Relaxed structures from a DFT study of interstitial H in amorphous In-Ga-Zn oxide (In:Ga:Zn = 1:3:6)

They can include metastable forms and reference structures, such as a clean host or a free molecule. Learned potentials proposed many of the starting structures, and made any amorphous part.

A periodic cell (Ga21HIn7O84Zn42, charge -1), relaxed in r2SCAN:
155
Lattice="12.3624 0 0 0 12.3624 0 0 0 12.3624" pbc="T T T"
Zn 10.505 8.372 0.077
Zn 11.286 3.155 0.244
O 4.271 10.79 0.168
Ga 6.497 3.934 0.396
In 2.914 8.139 0.496
Ga 5.612 9.599 0.747
O 8.696 8.396 0.824
Ga 1.271 0.952 0.897
O 7.319 2.387 0.864
O 2.506 3.588 0.978
O 7.248 5.519 0.957
O 0.224 11.784 1.024
Zn 10.714 0.065 1.179
Zn 3.453 5.262 1.163
Zn 8.545 10.341 1.153
O 6.734 10.948 1.275
O 12.095 5.444 1.403
Zn 10.03 5.567 1.394
Zn 6.724 0.513 1.499
O 9.931 3.642 1.5
O 2.946 0.74 1.586
O 11.708 8.696 1.631
O 0.225 2.285 1.718
O 5.083 4.191 1.65
O 2.146 9.864 1.726
Ga 3.352 11.314 1.684
Ga 0.417 7.118 1.81
O 4.575 8.489 1.781
O 8.729 0.531 1.879
O 2.351 6.641 2.042
Ga 0.351 10.213 1.959
Ga 8.759 2.433 2.084
Zn 3.965 2.454 2.108
Zn 1.001 4.142 2.134
Ga 6.143 5.494 2.608
Zn 8.483 7.948 2.682
O 5.639 1.348 2.938
O 11.066 0.44 3.225
O 9.57 6.376 3.172
O 6.797 7.134 3.199
O 4.294 11.101 3.237
O 8.825 9.879 3.258
Ga 12.241 1.836 3.512
O 7.286 4.32 3.523
Zn 4.142 9.181 3.577
H 1.123 4.194 3.704
O 0.318 7.116 3.74
O 12.312 10.248 3.804
In 9.09 12.358 3.905
O 8.713 2.115 3.973
Zn 2.285 6.532 3.98
O 1.293 0.778 4.118
Zn 6.704 2.571 4.118
O 3.635 2.916 4.054
O 4.853 5.721 4.119
Ga 5.222 12.358 4.2
Zn 10.464 9.602 4.335
Ga 8.347 5.55 4.398
Zn 11.054 6.447 4.63
Zn 7.396 9.976 4.589
O 2.755 8.352 4.715
Zn 0.819 8.784 4.668
O 7.03 11.946 4.67
O 5.702 9.132 4.797
O 11.683 2.867 4.912
Ga 5.859 7.207 4.919
Zn 12.189 11.891 4.909
Ga 2.745 1.523 4.983
Ga 3.921 4.411 5.078
O 10.171 11.316 5.35
Zn 9.795 2.921 5.398
O 9.689 4.874 5.439
O 2.403 5.354 5.469
O 4.135 0.49 5.6
O 10.371 8.115 5.555
O 7.426 6.516 5.688
In 0.698 4.164 5.893
O 6.649 2.243 5.985
O 1.939 2.491 6.32
Zn 7.195 0.464 6.518
O 11.943 5.901 6.461
O 4.835 7.48 6.488
O 7.807 9.491 6.517
Zn 8.606 7.739 6.593
Ga 2.89 8.306 6.599
O 0.838 8.911 6.646
O 0.317 11.985 6.811
O 4.487 4.176 6.917
In 5.649 9.521 7.048
Zn 9.372 10.603 7.007
O 9.684 2.498 7.284
Zn 10.184 5.241 7.263
O 3.532 9.905 7.25
Ga 6.054 3.227 7.376
In 11.485 7.834 7.467
O 5.997 11.592 7.526
Zn 1.119 1.18 7.62
Zn 4.305 6.061 7.652
Ga 0.423 10.43 7.73
O 8.677 12.301 7.67
Zn 4.454 0.37 7.915
O 2.673 7.081 7.952
Zn 10.393 0.837 8.071
Zn 2.833 3.264 8.129
O 1.05 4.196 8.095
O 7.396 4.263 8.143
O 9.635 6.995 8.055
O 10.955 9.887 8.055
Zn 1.186 6.049 8.381
O 2.836 1.342 8.508
O 5.643 1.978 8.646
Ga 8.863 3.259 8.728
O 12.037 1.728 8.835
Zn 7.327 11.522 8.968
O 10.192 4.526 9.125
O 5.516 9.004 9.11
Zn 11.965 3.623 9.297
O 1.243 10.158 9.32
O 5.095 5.998 9.404
O 12.25 7.026 9.375
In 3.372 10.004 9.356
Zn 6.977 5.487 9.535
O 8.485 10.059 9.586
O 4.145 11.82 9.797
O 10.561 12.104 9.802
Ga 10.29 10.268 9.879
Zn 9.873 6.434 9.987
Zn 7.237 8.722 10.024
O 3.096 3.751 10.099
O 8.267 2.302 10.173
Zn 3.245 1.17 10.415
Ga 6.339 2.004 10.364
O 7.932 6.869 10.356
Zn 4.747 7.664 10.488
Zn 0.718 8.542 10.465
Zn 12.086 0.826 10.578
O 7.013 0.104 10.681
Ga 4.398 4.838 10.683
O 3.027 8.573 10.814
O 11.233 9.143 10.883
O 6.097 3.987 10.951
In 9.046 0.51 11.174
O 0.028 4.018 11.213
O 1.464 1.308 11.43
Zn 5.239 11.989 11.411
O 4.89 1.58 11.502
Zn 1.841 3.344 11.52
Zn 12.247 5.915 11.649
O 6.157 8.475 11.754
O 4.058 6.146 11.928
O 10.343 6.395 11.914
O 10.783 1.41 11.993
O 0.969 7.442 12.233
Zn 7.535 7.101 12.281
O 9.696 11.218 12.32

A periodic cell (Ga21HIn7O84Zn42, charge -1), relaxed in HSE06:
155
Lattice="12.3624 0 0 0 12.3624 0 0 0 12.3624" pbc="T T T"
Zn 10.512 8.372 0.077
Zn 11.278 3.139 0.24
O 4.279 10.807 0.164
Ga 6.497 3.934 0.404
In 2.902 8.156 0.491
Ga 5.605 9.606 0.734
O 8.704 8.388 0.827
Ga 1.267 0.95 0.904
O 7.318 2.395 0.887
O 2.508 3.599 0.981
O 7.245 5.516 0.957
O 0.213 11.794 1.041
Zn 10.707 0.079 1.19
Zn 3.456 5.273 1.157
Zn 8.534 10.328 1.17
O 6.729 10.949 1.266
O 12.096 5.46 1.41
Zn 10.034 5.562 1.399
Zn 6.737 0.51 1.53
O 9.929 3.641 1.495
O 2.938 0.739 1.59
O 11.731 8.701 1.619
O 0.225 2.285 1.718
O 5.085 4.201 1.653
O 2.145 9.884 1.705
Ga 3.362 11.32 1.676
Ga 0.425 7.127 1.81
O 4.555 8.513 1.763
O 8.73 0.547 1.916
O 2.346 6.652 2.033
Ga 0.357 10.219 1.958
Ga 8.756 2.447 2.099
Zn 3.954 2.464 2.123
Zn 0.997 4.147 2.123
Ga 6.148 5.489 2.613
Zn 8.467 7.934 2.682
O 5.639 1.35 2.95
O 11.07 0.465 3.247
O 9.564 6.37 3.177
O 6.769 7.139 3.182
O 4.295 11.11 3.232
O 8.812 9.851 3.265
Ga 12.251 1.855 3.518
O 7.292 4.322 3.526
Zn 4.152 9.192 3.574
H 1.129 4.164 3.704
O 0.318 7.124 3.736
O 12.315 10.246 3.799
In 9.098 0.029 3.924
O 8.722 2.133 3.988
Zn 2.275 6.537 3.977
O 1.295 0.798 4.123
Zn 6.708 2.573 4.13
O 3.641 2.915 4.071
O 4.863 5.711 4.132
Ga 5.219 -0.001 4.2
Zn 10.459 9.613 4.324
Ga 8.357 5.539 4.4
Zn 11.058 6.455 4.631
Zn 7.39 9.991 4.596
O 2.761 8.35 4.713
Zn 0.827 8.788 4.671
O 7.033 11.958 4.664
O 5.703 9.128 4.8
O 11.697 2.89 4.913
Ga 5.864 7.206 4.912
Zn 12.202 11.895 4.897
Ga 2.745 1.531 4.994
Ga 3.921 4.413 5.086
O 10.162 11.321 5.335
Zn 9.814 2.934 5.415
O 9.692 4.882 5.45
O 2.394 5.34 5.45
O 4.127 0.486 5.593
O 10.382 8.125 5.551
O 7.437 6.525 5.663
In 0.706 4.163 5.902
O 6.638 2.242 5.993
O 1.933 2.491 6.327
Zn 7.177 0.459 6.521
O 11.953 5.902 6.463
O 4.85 7.479 6.484
O 7.801 9.486 6.519
Zn 8.611 7.741 6.578
Ga 2.907 8.295 6.59
O 0.837 8.904 6.644
O 0.345 11.968 6.799
O 4.491 4.179 6.918
Zn 9.368 10.605 6.99
In 5.651 9.512 7.051
O 9.677 2.496 7.297
Zn 10.194 5.257 7.27
O 3.539 9.884 7.258
Ga 6.048 3.225 7.379
In 11.479 7.843 7.453
O 5.992 11.576 7.523
Zn 1.112 1.173 7.622
Zn 4.325 6.067 7.656
Ga 0.435 10.419 7.719
O 8.674 12.296 7.658
Zn 4.45 0.36 7.92
O 2.677 7.063 7.923
O 9.64 7.007 8.046
O 10.961 9.894 8.042
Zn 10.377 0.84 8.088
Zn 2.82 3.257 8.144
O 1.042 4.197 8.095
O 7.388 4.254 8.154
Zn 1.174 6.057 8.349
O 2.83 1.338 8.509
O 5.648 1.972 8.642
Ga 8.857 3.26 8.734
O 12.032 1.718 8.845
Zn 7.336 11.512 8.956
O 10.187 4.522 9.123
O 5.523 8.99 9.101
Zn 11.963 3.618 9.302
O 12.247 7.048 9.336
O 1.249 10.145 9.309
O 5.094 5.989 9.412
In 3.368 9.985 9.351
Zn 6.966 5.471 9.554
O 8.485 10.048 9.578
Ga 10.286 10.261 9.849
O 4.126 11.799 9.782
O 10.543 12.096 9.809
Zn 9.872 6.433 9.983
Zn 7.24 8.708 10.016
O 3.095 3.748 10.109
O 8.267 2.292 10.172
Zn 3.24 1.155 10.41
Ga 6.343 1.994 10.356
O 7.933 6.856 10.355
Zn 4.756 7.659 10.502
Zn 0.69 8.543 10.455
Zn 12.078 0.82 10.586
O 7.026 0.098 10.666
Ga 4.397 4.83 10.685
O 3.053 8.584 10.825
O 11.217 9.158 10.879
O 6.091 3.978 10.963
In 9.043 0.494 11.175
O 0.028 4.013 11.22
O 1.463 1.3 11.44
Zn 5.242 11.979 11.375
O 4.896 1.564 11.478
Zn 1.839 3.335 11.527
Zn 12.246 5.905 11.678
O 6.167 8.479 11.757
O 4.056 6.138 11.92
O 10.35 6.397 11.912
O 10.769 1.404 11.986
O 0.975 7.445 12.22
Zn 7.541 7.101 12.281
O 9.672 11.239 12.354

A periodic cell (Ga21In7O84Zn42), relaxed in r2SCAN:
154
Lattice="12.3624 0 0 0 12.3624 0 0 0 12.3624" pbc="T T T"
Zn 11.159 3.191 0.09
Zn 10.487 8.348 0.088
O 4.239 10.784 0.159
Ga 6.503 3.913 0.392
In 2.879 8.138 0.505
Ga 5.577 9.594 0.745
O 8.666 8.382 0.802
Ga 1.258 0.939 0.878
O 7.322 2.361 0.851
O 2.532 3.592 0.911
O 7.247 5.499 0.965
O 0.184 11.794 1.042
Zn 10.675 0.044 1.147
Zn 8.522 10.331 1.103
Zn 3.493 5.268 1.159
O 6.715 10.945 1.24
O 9.894 3.639 1.415
Zn 9.971 5.57 1.401
Zn 6.719 0.503 1.488
O 2.924 0.73 1.584
O 5.085 4.165 1.649
O 11.993 5.474 1.605
O 0.264 2.297 1.728
Zn 0.9 4.158 1.673
O 11.662 8.712 1.654
O 2.11 9.868 1.726
Ga 3.332 11.303 1.685
Ga 0.377 7.139 1.824
O 4.533 8.496 1.786
O 8.738 0.499 1.869
O 2.327 6.596 2.019
Ga 0.319 10.22 1.985
Zn 3.979 2.412 2.089
Ga 8.778 2.401 2.051
Ga 6.136 5.478 2.615
Zn 8.44 7.958 2.671
O 5.652 1.351 2.94
O 9.534 6.396 3.171
O 6.751 7.139 3.183
O 8.804 9.874 3.248
O 4.284 11.116 3.235
O 11.048 0.451 3.251
Ga 12.257 1.805 3.488
O 7.28 4.33 3.55
Zn 4.142 9.203 3.59
O 0.312 7.147 3.765
O 12.28 10.25 3.828
O 8.755 2.129 3.943
In 9.073 12.346 3.903
O 3.521 2.872 3.991
Zn 2.297 6.602 3.951
Zn 6.75 2.562 4.109
O 4.822 5.708 4.114
Ga 5.218 0.006 4.203
O 1.245 0.73 4.177
Zn 10.429 9.573 4.339
Ga 8.345 5.565 4.407
Zn 11.054 6.448 4.627
Zn 7.393 9.973 4.6
O 11.777 3.124 4.657
O 2.739 8.378 4.723
Zn 0.787 8.8 4.714
O 7.025 11.946 4.668
O 5.696 9.139 4.8
Ga 5.848 7.208 4.91
Zn 12.12 11.876 4.943
Ga 2.71 1.493 4.997
Ga 3.88 4.365 5.005
O 2.257 5.18 5.188
Zn 9.888 2.974 5.306
O 9.718 4.916 5.437
O 10.127 11.291 5.357
O 4.126 0.496 5.607
O 10.37 8.099 5.583
O 7.42 6.529 5.685
O 6.645 2.215 5.968
In 0.659 4.149 6.015
O 1.891 2.456 6.338
Zn 7.208 0.447 6.517
O 4.832 7.482 6.478
O 7.796 9.483 6.533
O 11.954 5.915 6.55
Zn 8.602 7.736 6.612
Ga 2.88 8.326 6.603
O 0.818 8.943 6.692
O 4.446 4.157 6.848
O 0.135 12.032 6.888
Zn 9.354 10.594 7.038
In 5.643 9.511 7.056
O 9.786 2.489 7.19
Ga 6.027 3.217 7.333
Zn 10.165 5.258 7.277
O 3.524 9.908 7.269
In 11.472 7.837 7.511
O 6 11.581 7.523
Zn 4.33 6.041 7.616
Zn 1.109 1.155 7.664
O 8.683 12.315 7.688
O 2.648 6.986 7.822
Ga 0.362 10.453 7.773
Zn 4.456 0.356 7.901
Zn 10.465 0.785 7.997
Zn 2.855 3.223 8.12
O 7.401 4.233 8.084
O 9.626 6.995 8.097
O 10.922 9.858 8.101
O 1.067 4.176 8.151
Zn 1.168 6.041 8.397
O 2.829 1.302 8.508
O 5.596 2.002 8.629
Ga 8.876 3.201 8.624
O 12.033 1.741 8.867
Zn 7.319 11.512 8.969
O 10.163 4.495 9.117
O 5.473 8.979 9.118
Zn 11.938 3.618 9.313
O 1.239 10.227 9.341
O 5.081 5.965 9.374
In 3.372 10.02 9.375
Zn 6.962 5.433 9.5
O 12.305 7.01 9.471
O 8.458 10.042 9.606
O 4.177 11.818 9.803
O 10.577 12.082 9.778
Ga 10.258 10.259 9.943
Zn 9.749 6.38 10.013
Zn 7.194 8.716 10.035
O 8.266 2.285 10.091
O 3.121 3.714 10.072
Ga 6.329 1.999 10.335
Zn 3.26 1.149 10.412
O 7.852 6.84 10.361
Zn 4.705 7.634 10.482
Zn 0.746 8.618 10.496
Zn 12.089 0.776 10.568
O 7.002 0.115 10.667
Ga 4.407 4.811 10.668
O 2.96 8.557 10.803
O 6.11 3.971 10.942
O 11.245 9.138 10.913
In 9.043 0.518 11.105
O 0.033 4.081 11.235
O 1.455 1.297 11.416
Zn 1.837 3.315 11.436
Zn 12.219 6.05 11.403
Zn 5.247 11.989 11.435
O 4.891 1.582 11.503
O 6.109 8.461 11.757
O 4.056 6.132 11.898
O 10.334 6.364 11.906
O 10.774 1.399 11.97
Zn 7.468 7.091 12.291
O 0.927 7.436 12.281
O 9.664 11.21 12.254

A periodic cell (Ga21HIn7O84Zn42, charge +1), relaxed in r2SCAN:
155
Lattice="12.3624 0 0 0 12.3624 0 0 0 12.3624" pbc="T T T"
Zn 10.524 8.34 0.082
Zn 11.205 3.177 0.186
O 4.293 10.906 0.181
Ga 6.226 3.39 0.33
In 2.952 8.153 0.495
Ga 5.628 9.686 0.723
O 7.25 5.232 0.773
O 8.7 8.341 0.802
Zn 10.669 12.231 0.756
Ga 1.14 0.939 0.984
O 7.499 2.199 0.959
H 8.118 4.837 0.989
O 2.391 3.569 1.109
Zn 3.397 5.222 1.152
Zn 8.534 10.305 1.159
O 0.088 11.787 1.158
Zn 6.456 0.573 1.348
O 6.761 11.039 1.28
O 9.823 3.755 1.389
O 12.169 5.519 1.432
Zn 10.227 5.652 1.448
O 2.844 0.737 1.566
O 5.048 4.097 1.618
O 11.666 8.704 1.698
O 2.103 9.897 1.69
Ga 3.318 11.325 1.698
O 0.039 2.21 1.774
Ga 0.479 7.191 1.829
O 4.56 8.619 1.764
O 9.393 0.485 2.044
O 2.398 6.659 2.043
Ga 0.327 10.199 2.035
Ga 8.955 2.327 2.081
Zn 3.825 2.419 2.184
Zn 0.871 4.133 2.205
Ga 6.106 5.376 2.568
Zn 8.441 7.883 2.674
O 5.52 1.375 2.926
O 6.709 7.074 2.968
O 9.609 6.352 3.191
O 8.807 9.786 3.187
O 4.226 11.159 3.274
O 7.295 4.3 3.474
Zn 4.164 9.24 3.584
Ga 0.001 2.027 3.67
O 0.386 7.208 3.757
O 8.56 2.101 3.905
O 12.264 10.374 3.856
In 9.128 0.06 4.042
O 0.27 3.808 4.037
Zn 2.377 6.678 3.964
Zn 6.647 2.566 4.072
O 3.49 2.973 4.075
O 4.876 5.682 4.071
Ga 5.188 0.029 4.221
O 1.268 0.763 4.156
Zn 10.437 9.537 4.271
Ga 8.44 5.412 4.374
O 10.979 1.311 4.616
Zn 11.127 6.483 4.599
Zn 7.43 10.007 4.552
O 7.003 11.961 4.643
O 2.742 8.478 4.725
Zn 0.787 8.895 4.725
O 5.761 9.101 4.702
Ga 5.912 7.189 4.797
Ga 2.69 1.562 5.035
Ga 3.938 4.443 5.082
Zn 12.075 11.979 5.072
O 10.094 11.174 5.329
Zn 9.749 2.716 5.381
O 9.747 4.649 5.4
O 2.482 5.49 5.428
O 7.519 6.527 5.516
O 4.107 0.564 5.636
O 10.408 8.105 5.559
O 6.619 2.236 5.966
In 0.836 4.388 6
O 1.777 2.535 6.317
O 11.894 5.943 6.445
O 4.9 7.468 6.402
Zn 7.164 0.448 6.499
Zn 8.632 7.722 6.544
O 7.794 9.457 6.486
Ga 2.869 8.37 6.592
O 0.836 8.984 6.711
O 4.456 4.189 6.911
In 5.671 9.48 6.988
O 0.01 12.05 7.004
Zn 9.362 10.523 7.067
Zn 10.151 5.228 7.197
O 3.573 9.944 7.222
O 9.73 2.424 7.267
Ga 6.018 3.229 7.347
In 11.489 7.823 7.51
O 5.932 11.582 7.487
Zn 0.977 1.26 7.568
Zn 4.367 6.107 7.615
O 8.652 12.261 7.614
Zn 4.401 0.388 7.828
Ga 0.346 10.455 7.845
Zn 10.46 0.729 7.944
O 9.625 6.958 8.038
O 2.754 7.165 7.965
O 7.386 4.242 8.104
O 1.155 4.335 8.183
O 10.931 9.833 8.158
Zn 2.831 3.224 8.274
O 2.715 1.272 8.423
O 5.461 2.037 8.638
Ga 8.883 3.245 8.647
Zn 1.332 6.167 8.605
O 12.015 1.846 8.854
Zn 7.287 11.437 8.882
O 10.189 4.523 9.084
O 5.509 9.017 9.095
Zn 11.994 3.723 9.31
In 3.445 9.963 9.315
O 5.077 6 9.404
O 1.31 10.305 9.377
O 12.304 7.107 9.46
O 8.461 9.995 9.498
Zn 6.952 5.399 9.566
O 10.503 12.126 9.736
O 4.04 11.873 9.842
Zn 9.803 6.364 9.982
Zn 7.226 8.681 10.023
Ga 10.205 10.299 10.01
O 8.203 2.345 10.091
Zn 2.567 0.622 10.218
O 3.088 3.708 10.208
Ga 6.31 2.024 10.263
O 7.891 6.817 10.369
O 6.887 0.119 10.491
Zn 11.932 0.911 10.523
Zn 4.759 7.658 10.493
Zn 0.737 8.678 10.534
Ga 4.383 4.852 10.69
O 3.049 8.592 10.815
O 6.064 3.969 10.904
In 8.908 0.57 11.002
O 11.297 9.302 11.017
O 0.039 4.049 11.252
Zn 5.164 12.138 11.391
O 1.301 1.261 11.48
Zn 1.826 3.302 11.593
Zn 12.3 5.983 11.603
O 6.159 8.478 11.778
O 10.634 1.461 11.892
O 10.383 6.392 11.893
O 5.367 1.716 11.959
O 4.055 6.139 11.962
O 9.433 11.169 12.052
Zn 7.518 7.07 12.286
O 0.983 7.511 12.27

A periodic cell (Ga21HIn7O84Zn42, charge +1), relaxed in HSE06:
155
Lattice="12.3624 0 0 0 12.3624 0 0 0 12.3624" pbc="T T T"
Zn 10.523 8.351 0.079
Zn 11.189 3.158 0.184
O 4.293 10.921 0.172
Ga 6.232 3.399 0.34
In 2.939 8.169 0.491
Ga 5.617 9.694 0.707
O 7.257 5.229 0.776
O 8.702 8.335 0.807
Zn 10.656 12.253 0.779
Ga 1.137 0.934 0.987
O 7.492 2.223 0.996
H 8.117 4.825 0.984
O 2.391 3.581 1.115
Zn 3.397 5.234 1.149
Zn 8.508 10.297 1.171
O 0.077 11.795 1.168
Zn 6.441 0.59 1.343
O 6.742 11.048 1.265
O 9.823 3.758 1.392
O 12.174 5.532 1.439
Zn 10.231 5.649 1.455
O 2.838 0.736 1.565
O 5.051 4.109 1.619
O 4.542 8.639 1.746
O 11.685 8.71 1.683
O 2.099 9.914 1.672
Ga 3.323 11.33 1.688
O 0.045 2.209 1.778
Ga 0.486 7.203 1.827
O 2.396 6.676 2.036
Ga 0.33 10.208 2.03
O 9.406 0.523 2.079
Ga 8.946 2.35 2.107
Zn 3.817 2.427 2.196
Zn 0.863 4.131 2.205
Ga 6.109 5.367 2.583
Zn 8.428 7.871 2.674
O 5.516 1.379 2.936
O 6.693 7.068 2.964
O 9.608 6.35 3.195
O 8.79 9.765 3.194
O 4.228 11.166 3.263
O 7.302 4.301 3.481
Zn 4.176 9.25 3.58
Ga 0.004 2.03 3.673
O 0.388 7.222 3.75
O 12.268 10.37 3.849
O 8.565 2.117 3.932
O 0.275 3.804 4.04
Zn 2.369 6.689 3.962
In 9.127 0.092 4.055
Zn 6.648 2.565 4.087
O 3.498 2.97 4.092
O 4.892 5.669 4.091
Ga 5.182 0.032 4.216
O 1.271 0.773 4.153
Zn 10.433 9.548 4.254
Ga 8.448 5.409 4.376
O 10.987 1.324 4.624
Zn 11.133 6.492 4.599
Zn 7.42 10.02 4.559
O 7.003 11.973 4.635
O 2.754 8.476 4.728
Zn 0.805 8.904 4.72
O 5.76 9.094 4.706
Ga 5.919 7.185 4.8
Ga 2.688 1.564 5.041
Ga 3.941 4.441 5.092
Zn 12.084 11.983 5.064
O 10.091 11.188 5.3
Zn 9.765 2.728 5.401
O 9.749 4.656 5.407
O 2.478 5.475 5.404
O 7.53 6.532 5.503
O 4.097 0.554 5.627
O 10.419 8.118 5.552
O 6.595 2.234 5.98
In 0.844 4.388 5.993
O 1.762 2.534 6.312
O 11.906 5.938 6.439
O 4.922 7.468 6.407
Zn 7.143 0.442 6.498
Zn 8.638 7.726 6.532
O 7.788 9.456 6.489
Ga 2.874 8.361 6.59
O 0.844 8.972 6.705
O 4.459 4.189 6.918
In 5.67 9.469 6.993
Zn 9.363 10.53 7.031
O 0.054 12.027 6.985
Zn 10.163 5.236 7.202
O 3.577 9.922 7.235
O 9.715 2.431 7.287
Ga 6.011 3.224 7.363
In 11.488 7.826 7.486
O 5.926 11.567 7.481
Zn 0.97 1.257 7.564
Zn 4.383 6.111 7.62
O 8.652 12.257 7.594
Zn 4.4 0.383 7.837
Ga 0.368 10.442 7.829
O 2.754 7.141 7.937
Zn 10.436 0.742 7.966
O 9.636 6.968 8.025
O 7.377 4.228 8.125
O 10.94 9.838 8.128
O 1.141 4.329 8.177
Zn 2.815 3.225 8.289
O 2.708 1.276 8.422
Zn 1.319 6.166 8.58
O 5.472 2.029 8.654
Ga 8.877 3.249 8.668
O 12.008 1.832 8.857
Zn 7.295 11.43 8.864
O 10.184 4.523 9.086
O 5.512 9.011 9.091
Zn 11.989 3.713 9.313
In 3.446 9.946 9.317
O 5.077 5.993 9.414
O 12.298 7.13 9.409
O 1.315 10.285 9.366
O 8.462 9.994 9.502
Zn 6.945 5.395 9.582
O 10.489 12.113 9.738
O 4.022 11.855 9.83
Ga 10.217 10.281 9.948
Zn 9.815 6.372 9.976
Zn 7.227 8.677 10.019
O 8.216 2.328 10.106
Zn 2.556 0.612 10.207
O 3.086 3.708 10.219
Ga 6.329 2.017 10.273
O 7.9 6.814 10.365
O 6.899 0.111 10.476
Zn 11.923 0.903 10.527
Zn 4.766 7.652 10.509
Zn 0.709 8.669 10.52
Ga 4.383 4.845 10.692
O 3.072 8.599 10.824
O 6.057 3.958 10.917
In 8.909 0.536 11.004
O 11.274 9.306 10.998
O 0.037 4.038 11.258
Zn 5.168 12.128 11.357
O 1.3 1.249 11.484
Zn 1.824 3.29 11.602
Zn 12.298 5.962 11.653
O 6.167 8.482 11.779
O 10.623 1.452 11.882
O 10.39 6.399 11.895
O 5.405 1.696 11.97
O 4.049 6.131 11.954
O 9.42 11.188 12.099
Zn 7.528 7.071 12.281
O 0.988 7.511 12.258

A periodic cell (Ga21HIn7O84Zn42, charge +1), relaxed in r2SCAN:
155
Lattice="12.3624 0 0 0 12.3624 0 0 0 12.3624" pbc="T T T"
Zn 10.61 8.268 0.084
Zn 11.216 3.043 0.226
Ga 6.634 3.927 0.427
In 2.696 8.145 0.451
Ga 5.418 9.441 0.591
O 4.952 11.316 0.576
O 7.284 2.247 0.848
Zn 10.613 12.123 0.796
Ga 1.163 0.929 0.962
Zn 5.686 1.034 0.989
O 7.436 5.485 0.973
O 8.911 8.258 0.952
Zn 3.45 5.326 1.141
O 2.415 3.684 1.155
Zn 8.46 10.184 1.228
O 0.052 11.822 1.22
Zn 9.85 5.479 1.331
O 9.811 3.554 1.391
O 11.999 5.501 1.47
O 12.007 8.64 1.52
O 2.187 10.091 1.467
O 2.885 0.821 1.566
O 5.122 4.269 1.574
O 4.336 8.482 1.724
Ga 3.438 11.438 1.712
O 0.102 2.228 1.775
O 6.672 9.85 1.946
O 9.284 0.41 2.026
Ga 8.784 2.206 1.998
O 2.213 6.634 2.025
Ga 0.448 10.234 2.022
Ga 0.335 7.045 2.124
Zn 0.83 4.159 2.196
Zn 3.756 2.616 2.26
H 6.675 8.961 2.368
Ga 6.147 5.585 2.546
Zn 8.627 7.851 2.821
O 5.394 1.416 2.9
O 6.735 7.27 3.064
O 9.562 6.201 3.228
O 8.918 9.8 3.292
O 4.125 11.169 3.372
Zn 4.167 9.242 3.536
O 7.092 4.375 3.581
Ga 12.348 2.06 3.663
O 12.338 10.339 3.828
O 8.471 2.088 3.852
O 0.329 7.119 3.948
In 9.133 0.046 4.04
Zn 6.566 2.578 4.045
O 4.742 5.857 4.014
Zn 2.513 6.664 3.954
O 0.292 3.832 4.051
Ga 5.163 0.045 4.221
O 1.277 0.825 4.172
O 3.494 3.072 4.157
Ga 8.343 5.366 4.447
Zn 10.521 9.57 4.362
Zn 7.393 10.02 4.506
O 10.955 1.329 4.581
Zn 11.029 6.304 4.634
O 6.979 11.979 4.622
O 2.761 8.459 4.707
Zn 0.829 8.861 4.723
Ga 5.857 7.246 4.849
O 5.698 9.152 4.768
Ga 2.692 1.616 5.082
Ga 3.971 4.551 5.137
Zn 12.153 12.019 5.091
Zn 9.673 2.671 5.362
O 9.658 4.592 5.427
O 10.21 11.239 5.353
O 2.485 5.558 5.52
O 10.333 8.041 5.494
O 7.408 6.493 5.582
O 4.119 0.618 5.652
O 6.627 2.273 5.952
In 0.86 4.382 6.033
O 1.775 2.533 6.399
O 11.819 5.829 6.442
O 4.802 7.466 6.435
O 7.785 9.489 6.446
Zn 7.148 0.485 6.473
Zn 8.546 7.726 6.531
Ga 2.906 8.299 6.603
O 0.854 8.836 6.678
O 4.5 4.249 6.946
In 5.646 9.535 6.99
Zn 9.358 10.54 7.01
O 0.337 11.939 6.963
Zn 10.094 5.142 7.224
O 3.535 9.913 7.241
O 9.716 2.447 7.274
Ga 6.041 3.236 7.362
In 11.402 7.765 7.362
O 5.943 11.614 7.475
O 8.675 12.289 7.561
Zn 1.116 1.169 7.707
Zn 4.372 6.148 7.737
Ga 0.459 10.331 7.784
Zn 4.391 0.374 7.876
Zn 10.424 0.79 8.015
O 9.537 6.905 7.953
O 7.421 4.23 8.124
O 10.978 9.82 8.056
O 2.77 7.247 8.16
Zn 2.84 3.303 8.278
O 1.182 4.391 8.253
O 2.831 1.39 8.551
O 5.555 2.028 8.653
Ga 8.888 3.22 8.705
Zn 1.286 6.236 8.675
O 12.029 1.793 8.845
Zn 7.334 11.474 8.827
O 5.558 8.94 9.046
O 10.216 4.476 9.114
Zn 12.019 3.686 9.327
O 12.032 7.035 9.277
In 3.43 9.813 9.345
O 1.313 9.975 9.356
O 8.481 9.992 9.369
Zn 7.049 5.45 9.525
O 5.157 5.964 9.467
O 10.54 12.079 9.738
Ga 10.232 10.247 9.825
O 3.973 11.764 9.755
Zn 9.967 6.38 9.909
Zn 7.307 8.626 9.907
O 8.236 2.314 10.155
Ga 6.32 2.017 10.325
O 3.159 3.638 10.284
O 8.022 6.821 10.335
Zn 0.464 8.537 10.363
O 6.963 0.089 10.484
Zn 12.069 0.858 10.53
Zn 3.175 1.117 10.465
Zn 4.927 7.617 10.617
Ga 4.451 4.803 10.745
In 8.963 0.51 11.016
O 6.138 3.938 11.001
O 11.188 9.32 11.004
Zn 5.258 11.795 11.102
O 0.025 3.966 11.298
O 3.774 9.083 11.298
O 1.419 1.274 11.493
O 4.947 1.476 11.568
Zn 1.827 3.322 11.649
O 1.152 7.335 11.714
Zn 12.277 5.862 11.792
O 6.394 8.46 11.75
O 10.721 1.322 11.892
O 4.059 6.174 11.906
O 10.373 6.341 11.877
O 9.253 11.139 12.175
Zn 7.755 7.092 12.27
